Relaxed structures: CsGeO6I

One point defect at a time was put into CsGeO6I: O vacancy; Li interstitial. The perfect cell has 27 atoms. Its lattice was held, and the atoms relaxed.

CsGeO6I (P312), relaxed in PBEsol:
{"group": "P312", "cell": {"a": 5.062, "c": 6.801}, "sites": [["Cs", "1a", 0, 0, 0], ["Ge", "1d", "1/3", "2/3", 0.5], ["I", "1f", "2/3", "1/3", 0.5], ["O", "6l", 0.3846, 0.0015, 0.6594]]}

A neutral O vacancy in CsGeO6I (P312), 27-atom cell, relaxed in HSE06:
26
Lattice="5.0344 0 6.8995 -2.5172 4.3599 6.8995 -2.5172 -4.3599 6.8995" pbc="T T T"
O -0.86 -1.587 4.443
O -0.981 1.72 4.565
Cs -2.42 -4.277 6.94
Cs -0.097 -0.206 6.968
O 1.091 1.494 9.12
O -1.584 2.566 9.063
O -1.967 0.027 9.263
O 3.15 -0.041 9.328
O -1.556 -2.652 9.402
O 0.909 -1.801 9.436
Ge 0.069 2.69 9.978
I 2.588 1.429 10.337
I -2.546 1.489 10.274
Ge 2.483 -1.47 10.44
Ge -2.491 -1.404 10.388
I -0.059 -2.925 10.603
O 1.515 2.666 11.244
O -0.948 1.831 11.267
O -3.1 0.112 11.406
O 1.949 0.062 11.436
O -0.994 -1.481 11.491
O 1.623 -2.573 11.612
Cs -0.044 0.084 13.822
O 0.981 -1.691 16.187
O -2.073 -0.089 16.21
O 0.911 1.659 16.21

A neutral O vacancy in CsGeO6I (P312), 27-atom cell, relaxed in PBEsol:
26
Lattice="5.0621 0 6.8008 -2.531 4.3839 6.8008 -2.531 -4.3839 6.8008" pbc="T T T"
O -0.872 -1.59 4.418
O -0.981 1.732 4.544
Cs -2.433 -4.301 6.844
Cs -0.101 -0.192 6.869
O -1.585 2.582 8.898
O 1.09 1.5 8.953
O -1.972 0.015 9.104
O -1.572 -2.667 9.229
O 3.171 -0.049 9.164
O 0.922 -1.802 9.26
Ge 0.069 2.708 9.828
I -2.56 1.495 10.134
Ge -2.503 -1.417 10.247
I 2.602 1.439 10.195
Ge 2.496 -1.476 10.291
I -0.053 -2.949 10.441
O -0.942 1.853 11.148
O 1.515 2.698 11.116
O -3.118 0.103 11.285
O 1.953 0.055 11.312
O -1.009 -1.502 11.369
O 1.637 -2.588 11.48
Cs -0.048 0.081 13.625
O 0.992 -1.692 15.926
O -2.08 -0.095 15.921
O 0.909 1.668 15.946

A neutral O vacancy in CsGeO6I (P312), 27-atom cell, relaxed in r2SCAN:
26
Lattice="5.0407 0 6.8831 -2.5203 4.3653 6.8831 -2.5203 -4.3653 6.8831" pbc="T T T"
O -0.869 -1.583 4.443
O -0.977 1.723 4.57
Cs -2.42 -4.287 6.922
Cs -0.082 -0.209 6.945
O -1.582 2.577 9.034
O 1.084 1.497 9.088
O -1.962 0.02 9.233
O 3.155 -0.046 9.294
O -1.566 -2.663 9.37
O 0.91 -1.797 9.403
Ge 0.068 2.698 9.955
I 2.591 1.433 10.316
I -2.551 1.49 10.253
Ge 2.481 -1.471 10.411
Ge -2.492 -1.408 10.365
I -0.059 -2.942 10.58
O 1.514 2.684 11.23
O -0.942 1.838 11.258
O -3.11 0.105 11.391
O 1.943 0.057 11.42
O -0.999 -1.482 11.476
O 1.633 -2.581 11.595
Cs -0.045 0.091 13.787
O 0.985 -1.684 16.14
O -2.066 -0.091 16.148
O 0.905 1.659 16.16

A neutral Li interstitial in CsGeO6I (P312), 27-atom cell, spin-polarized, relaxed in HSE06:
28
Lattice="5.0344 0 6.8995 -2.5172 4.3599 6.8995 -2.5172 -4.3599 6.8995" pbc="T T T"
O 1.808 -0.058 4.409
O -1.006 -1.781 4.473
O -0.943 1.606 4.498
Cs -0.056 -0.082 6.86
O -1.589 -2.764 9.214
O 0.895 -1.781 9.248
O 3.044 -0.197 9.191
O 0.832 1.605 9.223
O -1.916 -0.058 9.313
O -1.665 2.607 9.263
I -0.078 -2.991 10.283
Ge 2.462 -1.553 10.31
Ge -2.562 -1.548 10.319
I 2.462 1.319 10.31
I -2.549 1.368 10.338
Ge -0.065 2.811 10.302
O 1.515 -2.915 11.308
O -0.963 -1.753 11.358
O 1.881 -0.195 11.429
O -3.205 -0.064 11.378
O -1.038 1.596 11.408
O 1.481 2.73 11.353
Cs -0.05 -0.109 13.682
Cs 2.45 4.255 13.836
O -1.937 -0.064 16.143
O 0.927 -1.628 16.166
O 0.892 1.444 16.212
Li -0.057 -0.13 17.204

A neutral Li interstitial in CsGeO6I (P312), 27-atom cell, spin-polarized, relaxed in PBEsol:
28
Lattice="5.0621 0 6.8008 -2.531 4.3839 6.8008 -2.531 -4.3839 6.8008" pbc="T T T"
O -1.016 -1.781 4.442
O 1.813 -0.068 4.38
O -0.943 1.613 4.466
Cs -0.055 -0.083 6.762
O -1.608 -2.776 9.045
O 3.058 -0.201 9.022
O 0.905 -1.781 9.083
O -1.923 -0.068 9.145
O 0.832 1.613 9.058
O -1.665 2.626 9.091
I -0.08 -3.007 10.136
Ge -2.579 -1.558 10.172
Ge 2.476 -1.563 10.162
I 2.476 1.325 10.162
I -2.562 1.377 10.189
Ge -0.063 2.826 10.154
O 1.534 -2.931 11.181
O -0.978 -1.758 11.234
O -3.231 -0.074 11.248
O 1.488 2.749 11.225
O 1.894 -0.2 11.302
O -1.034 1.608 11.28
Cs -0.045 -0.102 13.486
Cs 2.465 4.281 13.639
O 0.932 -1.634 15.901
O -1.942 -0.074 15.878
O 0.886 1.453 15.945
Li -0.056 -0.131 16.963

A neutral Li interstitial in CsGeO6I (P312), 27-atom cell, spin-polarized, relaxed in r2SCAN:
28
Lattice="5.0407 0 6.8831 -2.5203 4.3653 6.8831 -2.5203 -4.3653 6.8831" pbc="T T T"
O 1.802 -0.064 4.409
O -1.009 -1.777 4.473
O -0.935 1.606 4.498
Cs -0.055 -0.09 6.844
O -1.6 -2.765 9.18
O 0.898 -1.776 9.217
O 3.052 -0.209 9.155
O 0.822 1.607 9.188
O -1.664 2.62 9.229
O -1.91 -0.062 9.281
I -0.081 -2.994 10.26
Ge 2.465 -1.559 10.286
Ge -2.566 -1.549 10.294
I 2.465 1.317 10.285
I -2.55 1.372 10.313
Ge -0.064 2.815 10.276
O 1.524 -2.922 11.292
O -0.968 -1.748 11.344
O 1.48 2.74 11.338
O 1.88 -0.205 11.415
O -3.213 -0.07 11.361
O -1.03 1.6 11.391
Cs -0.054 -0.102 13.655
Cs 2.46 4.265 13.798
O 0.932 -1.621 16.115
O -1.937 -0.07 16.093
O 0.886 1.443 16.163
Li -0.056 -0.13 17.165
